Relaxed surfaces of CrTa3Se6 (P6322)

Miller indices refer to the conventional cell with roughly a = 6.0 Å, c = 13.0 Å. A slab's termination, or an adsorbate's site, needn't be the most stable one. Unless it was free, the lattice is the bulk crystal's, which may come from another functional.

A (0001) slab with N added as an adsorbate (Cr4NSe24Ta12, net moment 10.8 μB), relaxed in r2SCAN with the first 27 atoms held:
41
Lattice="6.0057 0 0 0.0006 10.4025 0 0 0 27.848" pbc="T T F"
Cr 5.98 6.937 6.425
Se 1.999 0.02 7.792
Se 5.006 1.734 7.818
Se 2.004 3.451 7.792
Se 4.978 5.127 7.813
Se 2.071 6.931 7.781
Se 4.977 8.745 7.812
Ta 0.038 0.026 9.477
Ta 2.992 1.736 9.472
Ta 0.042 3.437 9.468
Ta 2.969 5.177 9.473
Ta 0.014 6.936 9.464
Ta 2.962 8.694 9.46
Se 4.991 1.715 11.139
Se 4.993 5.212 11.101
Se 1.99 6.912 11.122
Se 5.022 8.673 11.098
Se 1.997 0.033 11.156
Se 2.038 3.462 11.159
Cr 5.995 3.468 12.678
Cr 3.015 8.669 12.669
Se 4.016 0.01 14.246
Se 1.014 1.711 14.226
Se 3.988 3.472 14.249
Se 1.006 5.234 14.191
Se 4.019 6.917 14.208
Se 0.966 8.663 14.188
Ta 2.992 1.733 15.862
Ta 0.04 3.488 15.889
Ta 2.968 5.221 15.872
Ta 0.009 6.938 15.876
Ta 2.964 8.645 15.882
Ta 0.033 10.384 15.876
Se 4.016 3.504 17.542
Se 1.001 5.218 17.55
Se 4.001 6.934 17.528
Se 4.018 10.366 17.542
Se 0.974 1.73 17.566
Se 0.996 8.656 17.551
Cr 3.025 1.733 19.057
N 3.016 1.74 20.584

A (0001) slab with N added as an adsorbate (Cr4NSe24Ta12, net moment 10.4 μB), relaxed in r2SCAN with the first 27 atoms held:
41
Lattice="6.0057 0 0 0.0006 10.4025 0 0 0 27.848" pbc="T T F"
Cr 5.98 6.937 6.425
Se 1.999 0.02 7.792
Se 5.006 1.734 7.818
Se 2.004 3.451 7.792
Se 4.978 5.127 7.813
Se 2.071 6.931 7.781
Se 4.977 8.745 7.812
Ta 0.038 0.026 9.477
Ta 2.992 1.736 9.472
Ta 0.042 3.437 9.468
Ta 2.969 5.177 9.473
Ta 0.014 6.936 9.464
Ta 2.962 8.694 9.46
Se 4.991 1.715 11.139
Se 4.993 5.212 11.101
Se 1.99 6.912 11.122
Se 5.022 8.673 11.098
Se 1.997 0.033 11.156
Se 2.038 3.462 11.159
Cr 5.995 3.468 12.678
Cr 3.015 8.669 12.669
Se 4.016 0.01 14.246
Se 1.014 1.711 14.226
Se 3.988 3.472 14.249
Se 1.006 5.234 14.191
Se 4.019 6.917 14.208
Se 0.966 8.663 14.188
Ta 3.007 1.729 15.893
Ta 0.049 3.479 15.884
Ta 3 5.217 15.873
Ta 5.991 6.962 15.865
Ta 2.984 8.657 15.886
Ta 5.995 10.364 15.878
Se 4.077 3.479 17.547
Se 3.999 6.945 17.536
Se 0.994 8.661 17.544
Se 3.996 10.381 17.544
Se 0.974 1.667 17.557
Se 0.985 5.272 17.555
Cr 2.016 3.461 18.872
N 2.004 3.464 20.393
